Relaxed structures from a DFT study of an adlayer of CN on Si-terminated Mo3Si(110)

They can include metastable forms and reference structures, such as a clean host or a free molecule. Learned potentials proposed many of the starting structures, and made any amorphous part.

A slab (C16Mo48N16Si24), relaxed in rev-vdW-DF2 with the first 32 atoms held:
104
Lattice="11.9807 0 0 -3.9936 11.2955 0 0 0 22.5" pbc="T T F"
Si 5.99 0 6
Si 9.984 1.412 6
Si 1.997 2.824 6
Si 5.99 4.236 6
Si -1.997 5.648 6
Si 1.997 7.06 6
Si 5.99 8.472 6
Si -1.997 9.884 6
Mo 0.499 0.706 6.865
Mo 3.494 0.706 6.865
Mo -0.499 3.53 6.865
Mo 8.486 3.53 6.865
Mo 4.493 6.354 6.865
Mo 7.488 6.354 6.865
Mo 0.499 9.178 6.865
Mo 3.494 9.178 6.865
Mo 7.987 0.706 7.729
Mo 5.99 2.118 7.729
Mo 3.994 3.53 7.729
Mo 1.997 4.942 7.729
Mo 0 6.354 7.729
Mo -1.997 7.766 7.729
Mo 7.987 9.178 7.729
Mo 5.99 10.589 7.729
Mo 1.498 2.118 8.594
Mo 10.483 2.118 8.594
Mo 6.489 4.942 8.594
Mo 9.485 4.942 8.594
Mo 2.496 7.766 8.594
Mo 5.491 7.766 8.594
Mo -1.498 10.589 8.594
Mo 1.498 10.589 8.594
Si 4.002 1.424 9.444
Si 8.001 2.825 9.441
Si 3.996 5.632 9.405
Si 8.007 7.089 9.441
Si -0.017 8.473 9.422
Si 3.992 9.884 9.424
Si -0.002 0.012 9.466
Si -0.006 4.223 9.46
Mo 6.504 0.74 10.318
Mo 2.546 3.546 10.316
Mo 5.503 3.518 10.333
Mo 1.491 6.341 10.311
Mo -1.477 6.415 10.313
Mo -2.544 9.149 10.324
Mo 6.507 9.216 10.321
Mo 9.471 0.693 10.362
Mo 1.99 0.742 11.148
Mo 8.045 4.987 11.095
Mo 6.006 6.402 11.074
Mo 3.985 7.698 11.12
Mo 1.936 9.149 11.125
Mo 0.046 10.589 11.101
Mo 0.008 2.084 11.209
Mo 9.968 3.53 11.193
Mo 7.507 2.308 12.042
Mo 3.675 4.994 12.022
Mo 0.491 4.944 12.077
Mo -0.623 7.985 12.054
Mo 4.366 10.408 12.096
Mo 7.67 10.591 12.093
Mo 4.437 2.034 12.251
Mo 8.384 7.642 12.289
Si 6.09 0.144 12.856
C 3.416 0.504 12.933
Si 2.096 2.981 12.857
C -0.534 3.469 12.937
Si 5.924 4.104 12.94
Si -1.907 5.775 12.855
Si 6.039 8.551 12.863
C 3.305 8.912 12.898
N -1.279 10.746 12.874
C 7.253 6.073 13.003
N 2.571 7.881 12.956
N 10.686 2.437 13.083
Si -2.384 9.519 13.588
Si 1.629 6.517 13.785
C 11.739 0.108 13.948
C 8.127 2.695 13.932
N 6.74 5.362 13.899
C 4.808 11.077 13.916
C 3.535 5.425 14.019
C -0.06 7.944 14.017
C 4.908 2.662 14.207
C 8.459 7.735 14.38
Si 10.086 1.629 14.617
C -1.796 5.319 14.643
C 5.51 8.178 14.588
C 1.794 10.875 14.58
C 1.778 2.807 14.66
N 2.958 5.926 14.947
N 0.619 7.558 14.934
N 9.087 0.225 14.997
N 11.593 0.78 14.96
N 8.786 2.779 14.953
N 5.201 3.049 15.285
C -1.955 9.979 15.314
N 8.422 7.687 15.555
N -1.506 4.968 15.717
N 5.071 8.039 15.66
N 1.655 10.491 15.673
N 1.553 2.818 15.805
N -1.629 10.427 16.339

A slab (C16Mo48N16Si24), relaxed in rev-vdW-DF2 with the first 32 atoms held:
104
Lattice="11.9807 0 0 -3.9936 11.2955 0 0 0 22.5" pbc="T T F"
Si 5.99 0 6
Si 9.984 1.412 6
Si 1.997 2.824 6
Si 5.99 4.236 6
Si -1.997 5.648 6
Si 1.997 7.06 6
Si 5.99 8.472 6
Si -1.997 9.884 6
Mo 0.499 0.706 6.865
Mo 3.494 0.706 6.865
Mo -0.499 3.53 6.865
Mo 8.486 3.53 6.865
Mo 4.493 6.354 6.865
Mo 7.488 6.354 6.865
Mo 0.499 9.178 6.865
Mo 3.494 9.178 6.865
Mo 7.987 0.706 7.729
Mo 5.99 2.118 7.729
Mo 3.994 3.53 7.729
Mo 1.997 4.942 7.729
Mo 0 6.354 7.729
Mo -1.997 7.766 7.729
Mo 7.987 9.178 7.729
Mo 5.99 10.589 7.729
Mo 1.498 2.118 8.594
Mo 10.483 2.118 8.594
Mo 6.489 4.942 8.594
Mo 9.485 4.942 8.594
Mo 2.496 7.766 8.594
Mo 5.491 7.766 8.594
Mo -1.498 10.589 8.594
Mo 1.498 10.589 8.594
Si 4.024 1.43 9.441
Si 7.986 2.832 9.437
Si 3.989 5.641 9.422
Si 0.004 8.476 9.428
Si 7.977 11.288 9.42
Si 0.005 4.248 9.463
Si 7.986 7.065 9.454
Si 4.008 9.923 9.465
Mo 6.554 0.79 10.322
Mo 5.435 3.51 10.338
Mo 2.505 3.579 10.323
Mo -1.48 6.379 10.331
Mo 1.461 6.359 10.348
Mo -2.494 9.162 10.323
Mo 6.52 9.21 10.322
Mo 9.484 0.71 10.389
Mo 2.01 0.74 11.065
Mo 0.001 2.081 11.122
Mo 8.013 4.923 11.135
Mo 4.046 7.741 11.092
Mo 0.053 10.625 11.104
Mo 9.948 3.522 11.155
Mo 5.972 6.343 11.151
Mo 2.01 9.168 11.158
Mo 3.483 5.062 12.01
Mo -0.454 7.923 12.035
Mo 7.344 2.418 12.12
Mo 7.63 10.647 12.058
Mo 8.445 7.669 12.229
Mo 4.405 1.99 12.281
Mo 0.456 4.831 12.274
Mo 4.406 10.598 12.38
Si 6.052 0.124 12.679
Si 2.006 2.798 12.845
N 10.633 2.25 12.946
C -0.648 3.306 12.89
Si -1.891 5.799 12.878
C 7.408 6.172 12.943
N 2.772 7.887 12.906
Si 6.099 8.599 12.853
C 3.487 8.932 12.869
Si -2.084 9.756 12.906
C 3.263 0.445 12.996
N 6.673 5.141 12.974
Si 1.93 6.57 13.788
N -1.136 10.922 13.859
Si 9.766 0.987 13.953
C 8.077 2.422 13.997
Si 5.892 3.853 14.038
C 4.349 4.933 14.002
C 0.252 8.022 13.968
C 7.574 11.113 14.041
N 3.441 5.716 14.243
C 8.92 8.314 14.182
C 0.746 5.023 14.314
C 4.618 2.167 14.358
C 5.729 7.967 14.546
C 4.45 10.729 14.476
C 1.646 2.327 14.591
C 9.818 5.319 14.627
N 1.065 7.81 14.838
N 8.807 2.176 14.931
N 11.134 0.397 15.008
N -2.775 8.712 15.259
N 1.066 5.208 15.444
N 4.767 2.264 15.53
N 5.445 7.486 15.571
N 1.448 2.047 15.705
C 6.635 4.255 15.667
N 4.408 10.716 15.656
N 9.807 5.021 15.755
N 7 4.597 16.719

A slab (C17Mo48N17Si24), relaxed in rev-vdW-DF2 with the first 32 atoms held:
106
Lattice="11.9807 0 0 -3.9936 11.2955 0 0 0 22.5" pbc="T T F"
Si 5.99 0 6
Si 9.984 1.412 6
Si 1.997 2.824 6
Si 5.99 4.236 6
Si -1.997 5.648 6
Si 1.997 7.06 6
Si 5.99 8.472 6
Si -1.997 9.884 6
Mo 0.499 0.706 6.865
Mo 3.494 0.706 6.865
Mo -0.499 3.53 6.865
Mo 8.486 3.53 6.865
Mo 4.493 6.354 6.865
Mo 7.488 6.354 6.865
Mo 0.499 9.178 6.865
Mo 3.494 9.178 6.865
Mo 7.987 0.706 7.729
Mo 5.99 2.118 7.729
Mo 3.994 3.53 7.729
Mo 1.997 4.942 7.729
Mo 0 6.354 7.729
Mo -1.997 7.766 7.729
Mo 7.987 9.178 7.729
Mo 5.99 10.589 7.729
Mo 1.498 2.118 8.594
Mo 10.483 2.118 8.594
Mo 6.489 4.942 8.594
Mo 9.485 4.942 8.594
Mo 2.496 7.766 8.594
Mo 5.491 7.766 8.594
Mo -1.498 10.589 8.594
Mo 1.498 10.589 8.594
Si 4.006 1.433 9.409
Si 7.992 2.846 9.394
Si 0.002 4.236 9.443
Si 4.001 5.63 9.438
Si -0.017 8.463 9.416
Si 3.989 9.88 9.409
Si 7.973 11.284 9.44
Si 7.996 7.074 9.469
Mo 9.477 0.713 10.332
Mo 6.552 0.779 10.33
Mo 2.519 3.577 10.331
Mo 1.479 6.328 10.349
Mo -1.479 6.408 10.329
Mo -2.515 9.163 10.348
Mo 6.523 9.193 10.34
Mo 5.511 3.481 10.356
Mo 1.984 0.73 11.077
Mo 9.938 3.555 11.122
Mo 8.02 4.946 11.145
Mo 4.011 7.706 11.139
Mo 1.943 9.143 11.097
Mo 0.025 10.617 11.066
Mo -0.04 2.065 11.188
Mo 5.987 6.352 11.187
Mo 7.579 2.254 12
Mo 3.631 4.995 12.039
Mo 4.375 1.957 12.115
Mo -0.508 7.992 12.05
Mo 4.432 10.465 12.069
Mo 7.644 10.688 12.09
Mo 0.476 4.784 12.152
Mo 8.345 7.792 12.353
Si 6.011 0.071 12.779
Si 2.033 2.793 12.818
C 3.297 9.059 12.772
C -0.74 3.413 12.885
Si -1.86 5.892 12.857
N 2.682 7.952 12.94
C 3.328 0.416 13.002
N 10.407 2.433 13.022
N 6.786 5.101 13.029
C 7.472 6.167 12.957
Si 6.027 8.643 12.954
Si -2.087 9.826 12.953
C 11.716 0.263 13.949
N -1.148 11.001 13.919
C 4.782 11.161 13.876
C 4.827 2.385 14.008
N 4.593 5.022 14.022
C 1.029 5.385 14.002
C 3.643 5.803 14.006
C 0.269 8.253 13.97
C 7.733 2.973 14.219
C 8.814 8.416 14.312
Si 6.185 4.232 14.544
Si 9.939 1.694 14.607
Si 2.507 7.183 14.598
C 1.926 11.045 14.592
C 1.915 2.623 14.652
C 10.017 5.499 14.655
C 5.05 8.312 14.663
N 11.513 0.964 14.927
N 1.056 8.264 14.874
N 8.993 0.271 14.995
N 8.694 2.868 15.013
N 5.223 2.811 15.062
N 1.414 5.805 15.064
N 4.049 8.051 15.244
N -2.898 8.798 15.397
N 1.934 2.662 15.817
N 10.109 5.288 15.799
N 1.981 10.931 15.751
C 6.639 5.334 15.942
N 6.838 6.148 16.749

A slab (C17Mo48N17Si24), relaxed in rev-vdW-DF2 with the first 32 atoms held:
106
Lattice="11.9807 0 0 -3.9936 11.2955 0 0 0 22.5" pbc="T T F"
Si 5.99 0 6
Si 9.984 1.412 6
Si 1.997 2.824 6
Si 5.99 4.236 6
Si -1.997 5.648 6
Si 1.997 7.06 6
Si 5.99 8.472 6
Si -1.997 9.884 6
Mo 0.499 0.706 6.865
Mo 3.494 0.706 6.865
Mo -0.499 3.53 6.865
Mo 8.486 3.53 6.865
Mo 4.493 6.354 6.865
Mo 7.488 6.354 6.865
Mo 0.499 9.178 6.865
Mo 3.494 9.178 6.865
Mo 7.987 0.706 7.729
Mo 5.99 2.118 7.729
Mo 3.994 3.53 7.729
Mo 1.997 4.942 7.729
Mo 0 6.354 7.729
Mo -1.997 7.766 7.729
Mo 7.987 9.178 7.729
Mo 5.99 10.589 7.729
Mo 1.498 2.118 8.594
Mo 10.483 2.118 8.594
Mo 6.489 4.942 8.594
Mo 9.485 4.942 8.594
Mo 2.496 7.766 8.594
Mo 5.491 7.766 8.594
Mo -1.498 10.589 8.594
Mo 1.498 10.589 8.594
Si 11.965 0.001 9.434
Si 3.993 5.627 9.438
Si 7.977 7.091 9.41
Si 4.006 1.417 9.462
Si 7.985 2.813 9.483
Si 0.015 4.234 9.471
Si 0.008 8.46 9.472
Si 3.969 9.927 9.463
Mo -2.491 9.156 10.276
Mo 6.455 9.243 10.261
Mo 9.448 0.721 10.363
Mo 6.513 0.764 10.369
Mo 2.52 3.549 10.368
Mo 5.495 3.516 10.352
Mo 1.464 6.347 10.369
Mo -1.432 6.372 10.355
Mo 8.05 4.973 10.991
Mo 1.979 0.675 11.14
Mo 3.999 7.752 11.066
Mo 0.042 10.561 11.134
Mo 0.045 2.022 11.152
Mo 10.04 3.493 11.152
Mo 6.006 6.386 11.218
Mo 1.962 9.176 11.161
Mo 8.367 7.826 11.972
Mo 3.577 5.063 12.053
Mo 7.574 10.535 12.064
Mo -0.728 7.861 12.193
Mo 4.357 2.061 12.269
Mo 0.578 4.753 12.3
Mo 4.399 10.598 12.345
Mo 7.35 2.4 12.379
C 8.56 3.856 12.768
N 9.429 4.774 12.821
Si 5.959 8.614 12.834
Si 5.999 0.128 12.917
C 3.408 0.481 12.925
Si 2.039 2.8 12.921
C -0.565 3.252 12.927
Si 5.842 4.324 12.926
C 7.161 6.235 12.922
N 2.747 7.895 12.883
C 3.411 8.976 12.851
N 10.676 2.227 12.996
N -1.281 10.723 12.976
Si -2.527 9.583 13.48
Si -2.121 6.298 13.662
Si 2.033 6.487 13.756
N 8.044 6.573 13.787
Si 9.671 1.023 13.996
C 0.277 7.835 13.982
C 7.493 11.102 14
C 4.661 5.204 14.089
C 7.915 2.273 14.342
C 4.606 2.526 14.296
N 3.613 5.801 14.251
C 0.938 4.855 14.353
C 4.468 10.675 14.438
C 1.715 2.068 14.587
C 5.779 8.061 14.589
C 1.476 10.872 14.593
N 1.096 7.586 14.835
N 11.062 0.387 14.975
N 8.769 2.118 15.176
C -2.429 9.375 15.293
N 4.794 2.821 15.419
C -1.819 5.825 15.412
N 1.271 4.91 15.49
N 1.61 1.511 15.606
N 1.027 10.506 15.605
N 4.443 10.622 15.617
N 5.653 7.66 15.677
N -2.436 9.092 16.424
N -1.705 5.442 16.505

A slab (C17Mo48N17Si24), relaxed in rev-vdW-DF2 with the first 32 atoms held:
106
Lattice="11.9807 0 0 -3.9936 11.2955 0 0 0 22.5" pbc="T T F"
Si 5.99 0 6
Si 9.984 1.412 6
Si 1.997 2.824 6
Si 5.99 4.236 6
Si -1.997 5.648 6
Si 1.997 7.06 6
Si 5.99 8.472 6
Si -1.997 9.884 6
Mo 0.499 0.706 6.865
Mo 3.494 0.706 6.865
Mo -0.499 3.53 6.865
Mo 8.486 3.53 6.865
Mo 4.493 6.354 6.865
Mo 7.488 6.354 6.865
Mo 0.499 9.178 6.865
Mo 3.494 9.178 6.865
Mo 7.987 0.706 7.729
Mo 5.99 2.118 7.729
Mo 3.994 3.53 7.729
Mo 1.997 4.942 7.729
Mo 0 6.354 7.729
Mo -1.997 7.766 7.729
Mo 7.987 9.178 7.729
Mo 5.99 10.589 7.729
Mo 1.498 2.118 8.594
Mo 10.483 2.118 8.594
Mo 6.489 4.942 8.594
Mo 9.485 4.942 8.594
Mo 2.496 7.766 8.594
Mo 5.491 7.766 8.594
Mo -1.498 10.589 8.594
Mo 1.498 10.589 8.594
Si 0 0.003 9.423
Si 4.017 1.444 9.43
Si 7.987 2.858 9.443
Si 3.987 5.623 9.445
Si 7.998 7.068 9.424
Si -0.01 8.469 9.425
Si 3.996 9.891 9.41
Si 0.008 4.236 9.463
Mo 9.483 0.709 10.35
Mo 6.557 0.774 10.316
Mo 2.523 3.596 10.349
Mo 1.469 6.348 10.347
Mo -1.466 6.377 10.303
Mo -2.525 9.147 10.346
Mo 6.513 9.238 10.287
Mo 5.495 3.535 10.397
Mo 2.013 0.743 11.078
Mo 5.98 6.404 11.12
Mo 3.996 7.727 11.114
Mo 1.965 9.193 11.098
Mo 0.036 10.615 11.081
Mo -0.001 2.079 11.153
Mo 9.956 3.516 11.162
Mo 8.011 5.007 11.179
Mo 7.425 2.334 12.045
Mo -0.484 7.904 12.042
Mo 3.548 5.074 12.112
Mo 8.407 7.702 12.12
Mo 4.462 10.435 12.117
Mo 7.646 10.681 12.054
Mo 4.409 1.989 12.159
Mo 0.42 4.838 12.269
Si 6.06 0.117 12.817
Si 2.055 2.838 12.835
Si -1.976 5.809 12.847
Si 6.103 8.534 12.787
C -0.648 3.296 12.888
N 2.616 7.984 12.879
C 3.329 9.027 12.871
Si -2.095 9.756 12.901
C 3.375 0.454 13.043
C 7.176 5.007 13.037
N 10.639 2.245 13.078
Si 1.635 6.709 13.646
N -1.113 10.923 13.841
C 11.864 0.028 13.953
C 8.163 2.46 13.981
C 4.973 2.643 14.008
C 0.072 8.061 14.01
C 4.96 10.915 13.97
C 8.802 8.27 14.125
N 6.931 5.003 14.215
C 4.168 5.291 14.159
N 3.114 5.932 14.165
C 0.615 5.038 14.336
C 5.798 7.824 14.504
Si 10.167 1.377 14.623
C 9.738 5.472 14.644
C 1.914 10.991 14.604
C 2.001 2.507 14.65
N 0.849 7.842 14.911
N -0.225 0.689 14.98
N 8.845 2.498 14.981
N 5.31 3.134 15.04
N 5.244 11.239 15.101
N -2.927 8.675 15.209
Si 5.604 4.912 15.325
N 5.715 6.987 15.319
N 0.726 5.112 15.51
N 1.918 10.763 15.748
N 2.138 2.372 15.8
N 9.535 5.282 15.776
C 5.878 4.895 17.122
N 6.011 4.875 18.276

A slab (C17Mo48N17Si24), relaxed in rev-vdW-DF2 with the first 32 atoms held:
106
Lattice="11.9807 0 0 -3.9936 11.2955 0 0 0 22.5" pbc="T T F"
Si 5.99 0 6
Si 9.984 1.412 6
Si 1.997 2.824 6
Si 5.99 4.236 6
Si -1.997 5.648 6
Si 1.997 7.06 6
Si 5.99 8.472 6
Si -1.997 9.884 6
Mo 0.499 0.706 6.865
Mo 3.494 0.706 6.865
Mo -0.499 3.53 6.865
Mo 8.486 3.53 6.865
Mo 4.493 6.354 6.865
Mo 7.488 6.354 6.865
Mo 0.499 9.178 6.865
Mo 3.494 9.178 6.865
Mo 7.987 0.706 7.729
Mo 5.99 2.118 7.729
Mo 3.994 3.53 7.729
Mo 1.997 4.942 7.729
Mo 0 6.354 7.729
Mo -1.997 7.766 7.729
Mo 7.987 9.178 7.729
Mo 5.99 10.589 7.729
Mo 1.498 2.118 8.594
Mo 10.483 2.118 8.594
Mo 6.489 4.942 8.594
Mo 9.485 4.942 8.594
Mo 2.496 7.766 8.594
Mo 5.491 7.766 8.594
Mo -1.498 10.589 8.594
Mo 1.498 10.589 8.594
Si 3.997 1.422 9.44
Si 8.005 2.827 9.426
Si 3.977 5.652 9.426
Si -0.018 8.469 9.439
Si 4.001 9.884 9.412
Si -0.007 4.245 9.473
Si 7.995 7.071 9.474
Si -3.983 11.288 9.453
Mo 6.539 0.748 10.303
Mo 9.496 0.694 10.343
Mo 5.493 3.547 10.312
Mo 2.502 3.59 10.309
Mo -1.489 6.386 10.348
Mo 1.447 6.354 10.348
Mo -2.519 9.141 10.343
Mo 6.525 9.2 10.335
Mo 2.009 0.741 11.138
Mo 8.019 4.939 11.138
Mo 5.96 6.353 11.148
Mo 4.007 7.728 11.104
Mo 1.957 9.173 11.113
Mo 0.051 10.593 11.111
Mo 0.006 2.07 11.162
Mo 9.958 3.52 11.175
Mo 7.463 2.303 12.02
Mo 3.517 5.023 12.002
Mo 4.486 2.152 12.054
Mo -0.575 7.951 12.095
Mo 4.422 10.459 12.09
Mo 7.696 10.616 12.101
Mo 0.43 4.851 12.3
Mo 8.361 7.695 12.33
Si 6.056 0.174 12.822
Si 2.073 2.878 12.823
C 3.532 0.623 12.922
C -0.641 3.305 12.888
Si -1.921 5.788 12.905
C 7.344 6.096 12.926
N 2.667 7.939 12.873
Si 6.027 8.591 12.871
C 3.345 9.01 12.857
N -1.21 10.885 12.884
N 10.634 2.253 13.04
N 6.641 5.05 13.016
Si -2.245 9.589 13.556
Si 5.5 3.818 13.685
Si 1.748 6.63 13.656
C 8.176 2.585 13.932
C 4.878 10.992 13.944
C 11.84 0.058 13.974
C 0.141 8.009 14.008
C 4.225 5.156 14.243
N 3.246 5.841 14.262
C 0.658 4.992 14.373
C 8.356 7.97 14.403
Si 10.138 1.455 14.62
C 2.161 2.456 14.616
C 5.444 8.112 14.56
C 1.836 11.025 14.586
C 9.736 5.385 14.671
N 8.865 2.619 14.932
N 0.939 7.737 14.878
N 11.707 0.747 14.985
N 9.165 0.054 15.058
C -1.761 9.935 15.297
C 5.91 3.335 15.413
N 0.796 5.001 15.546
N 4.953 7.82 15.577
N 8.224 8.055 15.568
N 2.411 2.244 15.737
N 1.801 10.745 15.718
N 9.574 5.181 15.808
N -1.355 10.239 16.346
N 6.061 2.964 16.508

A slab (C18Mo48N18Si24), relaxed in rev-vdW-DF2 with the first 32 atoms held:
108
Lattice="11.9807 0 0 -3.9936 11.2955 0 0 0 22.5" pbc="T T F"
Si 5.99 0 6
Si 9.984 1.412 6
Si 1.997 2.824 6
Si 5.99 4.236 6
Si -1.997 5.648 6
Si 1.997 7.06 6
Si 5.99 8.472 6
Si -1.997 9.884 6
Mo 0.499 0.706 6.865
Mo 3.494 0.706 6.865
Mo -0.499 3.53 6.865
Mo 8.486 3.53 6.865
Mo 4.493 6.354 6.865
Mo 7.488 6.354 6.865
Mo 0.499 9.178 6.865
Mo 3.494 9.178 6.865
Mo 7.987 0.706 7.729
Mo 5.99 2.118 7.729
Mo 3.994 3.53 7.729
Mo 1.997 4.942 7.729
Mo 0 6.354 7.729
Mo -1.997 7.766 7.729
Mo 7.987 9.178 7.729
Mo 5.99 10.589 7.729
Mo 1.498 2.118 8.594
Mo 10.483 2.118 8.594
Mo 6.489 4.942 8.594
Mo 9.485 4.942 8.594
Mo 2.496 7.766 8.594
Mo 5.491 7.766 8.594
Mo -1.498 10.589 8.594
Mo 1.498 10.589 8.594
Si -0.001 0.006 9.446
Si 4.002 1.433 9.432
Si 7.994 2.852 9.431
Si 3.979 5.619 9.442
Si -0.006 8.464 9.432
Si 3.99 9.891 9.402
Si 0.011 4.233 9.469
Si 8.003 7.068 9.454
Mo 9.479 0.71 10.344
Mo 6.536 0.766 10.308
Mo -1.465 6.379 10.311
Mo -2.524 9.139 10.314
Mo 6.501 9.228 10.293
Mo 5.513 3.543 10.373
Mo 2.527 3.579 10.361
Mo 1.47 6.347 10.36
Mo 1.977 0.719 11.132
Mo 5.971 6.396 11.117
Mo 3.992 7.723 11.104
Mo 1.96 9.184 11.093
Mo 0.034 10.58 11.105
Mo -0.013 2.07 11.176
Mo 9.961 3.523 11.155
Mo 7.992 4.995 11.195
Mo 7.477 2.307 12.031
Mo 4.457 2.044 12.14
Mo 3.582 5.075 12.117
Mo 8.412 7.733 12.137
Mo -0.59 7.935 12.068
Mo 4.455 10.439 12.085
Mo 7.666 10.595 12.079
Mo 0.433 4.833 12.271
Si 6.096 0.113 12.799
Si 2.046 2.855 12.832
Si 6.078 8.479 12.819
C 3.42 0.545 12.902
C -0.681 3.326 12.901
Si -2.013 5.8 12.857
N 2.606 7.993 12.865
C 3.338 9.025 12.851
N -1.271 10.786 12.903
N 10.581 2.297 13.1
C 7.169 4.999 13.056
Si -2.347 9.501 13.536
Si 1.689 6.686 13.649
C 11.786 0.051 13.947
C 4.905 10.941 13.949
C 8.1 2.46 13.967
C 5.049 2.624 13.97
C 0.072 8.003 13.997
N 3.186 5.938 14.146
N 6.896 5.098 14.231
C 4.226 5.278 14.162
C 8.311 7.678 14.227
C 0.716 4.99 14.329
C 5.484 8.077 14.532
Si 10.087 1.437 14.649
C 2.038 2.423 14.625
C 9.843 5.298 14.631
C 1.838 10.974 14.565
N 0.856 7.771 14.892
N 11.66 0.713 14.975
N 8.726 2.512 15.007
N 5.353 3.001 15.072
N 5.167 11.281 15.077
Si 5.608 4.71 15.292
C -1.956 9.792 15.308
N 8.2 7.663 15.4
N 0.9 5.051 15.495
N 4.989 7.733 15.531
N 9.854 4.925 15.735
N 1.741 10.745 15.705
N 2.215 2.204 15.758
N -1.605 10.08 16.381
C 5.877 5.146 17.02
N 6.012 5.378 18.151

A slab (C18Mo48N18Si24), relaxed in rev-vdW-DF2 with the first 32 atoms held:
108
Lattice="11.9807 0 0 -3.9936 11.2955 0 0 0 22.5" pbc="T T F"
Si 5.99 0 6
Si 9.984 1.412 6
Si 1.997 2.824 6
Si 5.99 4.236 6
Si -1.997 5.648 6
Si 1.997 7.06 6
Si 5.99 8.472 6
Si -1.997 9.884 6
Mo 0.499 0.706 6.865
Mo 3.494 0.706 6.865
Mo -0.499 3.53 6.865
Mo 8.486 3.53 6.865
Mo 4.493 6.354 6.865
Mo 7.488 6.354 6.865
Mo 0.499 9.178 6.865
Mo 3.494 9.178 6.865
Mo 7.987 0.706 7.729
Mo 5.99 2.118 7.729
Mo 3.994 3.53 7.729
Mo 1.997 4.942 7.729
Mo 0 6.354 7.729
Mo -1.997 7.766 7.729
Mo 7.987 9.178 7.729
Mo 5.99 10.589 7.729
Mo 1.498 2.118 8.594
Mo 10.483 2.118 8.594
Mo 6.489 4.942 8.594
Mo 9.485 4.942 8.594
Mo 2.496 7.766 8.594
Mo 5.491 7.766 8.594
Mo -1.498 10.589 8.594
Mo 1.498 10.589 8.594
Si 0.019 0.007 9.426
Si 4.012 1.435 9.422
Si 7.988 2.844 9.426
Si 0.011 4.252 9.427
Si 8.003 7.085 9.422
Si 4.01 9.907 9.426
Si 3.99 5.633 9.454
Si -0.013 8.463 9.455
Mo 6.578 0.766 10.309
Mo 2.538 3.579 10.307
Mo -1.465 6.41 10.307
Mo 6.517 9.281 10.309
Mo 9.503 0.733 10.411
Mo 5.496 3.502 10.428
Mo 1.471 6.316 10.367
Mo -2.524 9.173 10.428
Mo 2.019 0.727 11.149
Mo 0.016 2.113 11.057
Mo 9.974 3.543 11.056
Mo 7.999 4.97 11.149
Mo 5.977 6.406 11.108
Mo 4.017 7.748 11.104
Mo 1.972 9.194 11.104
Mo 0.054 10.594 11.109
Mo 4.445 2.022 12.072
Mo 7.514 2.279 12.075
Mo 3.535 5.029 12.086
Mo 8.412 7.69 12.072
Mo -0.43 7.833 12.086
Mo 7.63 10.668 12.075
Mo 0.332 4.706 12.196
Mo 4.431 10.502 12.209
Si 6.027 0.133 12.789
Si 2.048 2.821 12.795
Si 9.964 5.695 12.795
Si 6.103 8.549 12.788
N 2.653 7.987 12.872
C 3.379 9.013 12.896
C -0.804 3.101 12.951
C 7.136 4.963 12.996
C -1.689 11.206 12.995
Si 1.661 6.583 13.312
N 10.683 2.403 13.832
C 4.909 2.623 13.974
C 8.825 8.328 13.975
C 8.017 2.404 14.104
C 4.096 5.275 14.149
C -0.384 8.444 14.15
C 4.778 10.992 14.113
C 7.581 11.186 14.103
N 6.866 4.959 14.168
N 3.043 5.919 14.181
N 0.575 7.665 14.181
N -1.605 10.95 14.167
C 0.516 4.965 14.253
C 5.798 7.799 14.487
C 1.428 10.891 14.489
C 1.946 2.461 14.608
C 9.66 5.476 14.608
N 5.234 3.109 15.014
N -2.805 8.795 15.015
Si 10.021 1.465 15.098
N 11.511 0.354 15.212
N 8.475 2.497 15.213
Si 5.55 4.894 15.287
N 5.701 6.954 15.294
Si -1.227 9.689 15.287
N 0.664 10.517 15.295
N 4.983 11.282 15.264
N 0.623 5.116 15.418
N 1.985 2.226 15.75
N 9.427 5.431 15.75
C 5.844 4.857 17.084
C -1.361 9.952 17.085
N 5.986 4.823 18.237
N -1.443 10.073 18.237
